Relaxed surfaces of Pd4GaAl3 (R3)

Miller indices refer to the conventional cell with roughly a = 6.9 Å, c = 8.4 Å. A slab's termination, or an adsorbate's site, needn't be the most stable one. Unless it was free, the lattice is the bulk crystal's, which may come from another functional.

A (10-11) slab (6 Al, 2 Ga and 8 Pd atoms), relaxed in RPBE with the first 8 atoms held:
16
Lattice="4.9544 0 0 0.0009 4.9544 0 0 0 22.7308" pbc="T T F"
Pd 0.838 0.721 6.008
Al 1.757 3.13 6.047
Al 3.325 0.766 6.77
Pd 4.239 3.208 6.851
Pd 1.757 4.231 8.347
Al 0.778 1.703 8.399
Ga 4.185 4.185 9.339
Pd 3.192 1.756 9.386
Pd 0.739 0.765 10.853
Al 1.724 3.27 10.891
Al 3.233 0.794 11.789
Pd 4.256 3.236 11.801
Pd 1.763 4.227 13.32
Al 0.844 1.724 13.38
Pd 3.305 1.799 14.156
Ga 4.234 4.335 14.223

A (10-11) slab (6 Al, 2 Ga and 8 Pd atoms), relaxed in RPBE with the first 8 atoms held:
16
Lattice="4.9544 0 0 0.0009 4.9544 0 0 0 22.7308" pbc="T T F"
Pd 3.292 1.762 6.037
Ga 4.223 4.306 5.972
Al 0.839 1.692 6.834
Pd 1.753 4.202 6.903
Al 3.245 0.779 8.419
Pd 4.233 3.192 8.365
Al 1.704 3.244 9.343
Pd 0.736 0.735 9.386
Pd 3.174 1.724 10.867
Ga 4.182 4.165 10.893
Al 0.73 1.69 11.799
Pd 1.755 4.199 11.803
Al 3.292 0.741 13.445
Pd 4.215 3.191 13.362
Al 1.732 3.112 14.138
Pd 0.812 0.692 14.179

A (10-11) slab with C added as an adsorbate (12 Al, 1 C, 4 Ga and 16 Pd atoms), relaxed in RPBE with the first 16 atoms held:
33
Lattice="-4.9535 4.9544 0 -4.9552 -4.9544 0 0 0 22.7308" pbc="T T F"
Pd -6.618 -3.192 6.037
Ga -5.687 -0.648 5.972
Ga -0.732 -0.648 5.972
Pd -6.617 1.762 6.037
Al -4.116 -3.262 6.834
Al -4.115 1.692 6.834
Pd -8.157 -0.753 6.903
Pd -3.202 -0.753 6.903
Pd -5.677 -1.762 8.365
Al -6.664 0.779 8.419
Al -1.71 0.779 8.419
Pd -5.676 3.192 8.365
Al -3.252 -1.71 9.343
Al -3.251 3.244 9.343
Pd -4.22 -4.219 9.386
Pd -4.219 0.735 9.386
Ga -5.751 -0.785 10.907
Pd -6.739 1.722 10.863
Pd -1.77 1.714 10.851
Ga -5.703 4.159 10.867
Al -4.249 -3.24 11.802
Pd -3.196 -0.745 11.776
Al -4.186 1.699 11.806
Pd -8.17 -0.795 11.891
Al -6.562 0.927 13.343
Pd -5.701 3.254 13.337
Pd -5.735 -1.774 13.427
Al -1.692 0.769 13.471
Al -3.241 -1.819 14.14
Pd -4.161 0.571 14.191
Pd -9.119 0.767 14.166
C -7.368 -0.501 14.352
Al -3.453 2.873 14.49

A (10-11) slab with C added as an adsorbate (12 Al, 1 C, 4 Ga and 16 Pd atoms), relaxed in RPBE with the first 16 atoms held:
33
Lattice="-4.9535 4.9544 0 -4.9552 -4.9544 0 0 0 22.7308" pbc="T T F"
Al -3.199 -1.824 6.047
Pd -9.071 0.721 6.008
Pd -4.116 0.721 6.008
Al -3.198 3.13 6.047
Al -6.584 0.766 6.77
Al -1.63 0.766 6.77
Pd -5.67 -1.747 6.851
Pd -5.67 3.208 6.851
Pd -8.153 -0.723 8.347
Pd -3.199 -0.723 8.347
Al -4.177 -3.252 8.399
Al -4.176 1.703 8.399
Ga -5.724 -0.77 9.339
Ga -0.77 -0.77 9.339
Pd -6.717 1.756 9.386
Pd -1.762 1.756 9.386
Pd -4.221 0.775 10.84
Pd -4.228 -4.191 10.858
Al -8.181 -1.679 10.865
Al -3.264 -1.701 10.885
Al -6.659 0.786 11.8
Al -1.748 0.764 11.777
Pd -5.663 3.227 11.781
Pd -5.7 -1.688 11.895
Al -4.059 -3.39 13.322
Pd -8.152 -0.781 13.318
Pd -3.231 -0.743 13.323
Al -4.161 1.681 13.376
C -4.994 -1.908 14.148
Pd -1.722 1.718 14.14
Ga -0.746 -0.643 14.245
Pd -6.608 1.904 14.175
Ga -5.924 -0.348 14.769

A (10-11) slab (12 Al, 4 Ga and 16 Pd atoms), relaxed in RPBE with the first 16 atoms held:
32
Lattice="-4.9535 4.9544 0 -4.9552 -4.9544 0 0 0 22.7308" pbc="T T F"
Pd -6.618 -3.192 6.037
Ga -5.687 -0.648 5.972
Ga -0.732 -0.648 5.972
Pd -6.617 1.762 6.037
Al -4.116 -3.262 6.834
Al -4.115 1.692 6.834
Pd -8.157 -0.753 6.903
Pd -3.202 -0.753 6.903
Pd -5.677 -1.762 8.365
Al -6.664 0.779 8.419
Al -1.71 0.779 8.419
Pd -5.676 3.192 8.365
Al -3.252 -1.71 9.343
Al -3.251 3.244 9.343
Pd -4.22 -4.219 9.386
Pd -4.219 0.735 9.386
Ga -5.723 -0.787 10.889
Pd -6.73 1.728 10.867
Pd -1.776 1.728 10.867
Ga -5.722 4.167 10.889
Al -4.216 -3.267 11.799
Pd -8.145 -0.751 11.803
Pd -3.19 -0.751 11.803
Al -4.215 1.687 11.799
Pd -5.68 -1.765 13.359
Al -6.599 0.737 13.442
Al -1.645 0.737 13.441
Pd -5.68 3.188 13.36
Al -3.21 -1.843 14.137
Al -3.209 3.113 14.136
Pd -9.079 0.688 14.178
Pd -4.123 0.689 14.178

A (10-11) slab with CH3 added as an adsorbate (12 Al, 1 C, 4 Ga, 3 H and 16 Pd atoms), relaxed in RPBE with the first 16 atoms held:
36
Lattice="-4.9535 4.9544 0 -4.9552 -4.9544 0 0 0 22.7308" pbc="T T F"
Pd -6.618 -3.192 6.037
Ga -5.687 -0.648 5.972
Ga -0.732 -0.648 5.972
Pd -6.617 1.762 6.037
Al -4.116 -3.262 6.834
Al -4.115 1.692 6.834
Pd -8.157 -0.753 6.903
Pd -3.202 -0.753 6.903
Pd -5.677 -1.762 8.365
Al -6.664 0.779 8.419
Al -1.71 0.779 8.419
Pd -5.676 3.192 8.365
Al -3.252 -1.71 9.343
Al -3.251 3.244 9.343
Pd -4.22 -4.219 9.386
Pd -4.219 0.735 9.386
Pd -6.733 1.725 10.848
Pd -1.78 1.722 10.838
Ga -5.751 -0.778 10.882
Ga -5.707 4.164 10.899
Al -4.222 -3.268 11.779
Pd -3.198 -0.753 11.771
Al -4.191 1.709 11.832
Pd -8.156 -0.779 11.902
Pd -5.725 -1.771 13.299
Pd -5.697 3.189 13.342
Al -6.642 0.759 13.421
Al -1.704 0.768 13.408
Pd -4.199 -4.191 14.141
Al -3.246 -1.824 14.113
Pd -4.183 0.648 14.142
Al -3.274 3.144 14.465
C -8.066 -1.58 16.461
H -7.004 -1.615 16.746
H -8.487 -0.63 16.823
H -3.639 2.558 16.976

A (10-11) slab with CH3 added as an adsorbate (12 Al, 1 C, 4 Ga, 3 H and 16 Pd atoms), relaxed in RPBE with the first 16 atoms held:
36
Lattice="-4.9535 4.9544 0 -4.9552 -4.9544 0 0 0 22.7308" pbc="T T F"
Al -3.199 -1.824 6.047
Pd -9.071 0.721 6.008
Pd -4.116 0.721 6.008
Al -3.198 3.13 6.047
Al -6.584 0.766 6.77
Al -1.63 0.766 6.77
Pd -5.67 -1.747 6.851
Pd -5.67 3.208 6.851
Pd -8.153 -0.723 8.347
Pd -3.199 -0.723 8.347
Al -4.177 -3.252 8.399
Al -4.176 1.703 8.399
Ga -5.724 -0.77 9.339
Ga -0.77 -0.77 9.339
Pd -6.717 1.756 9.386
Pd -1.762 1.756 9.386
Pd -4.226 -4.19 10.831
Pd -4.222 0.761 10.843
Al -3.228 -1.69 10.894
Al -3.262 3.254 10.877
Pd -5.661 -1.725 11.773
Al -6.686 0.786 11.765
Al -1.711 0.776 11.81
Pd -5.672 3.252 11.884
Pd -8.187 -0.728 13.259
Pd -3.213 -0.726 13.306
Al -4.174 -3.262 13.358
Al -4.153 1.71 13.369
Pd -6.659 -3.134 14.12
Pd -6.685 1.733 14.116
Ga -5.714 -0.64 14.194
Ga -0.818 -0.662 14.491
C -5.492 4.053 16.492
H -4.414 4.085 16.698
H -5.904 3.096 16.839
H -1.043 -0.079 17.018
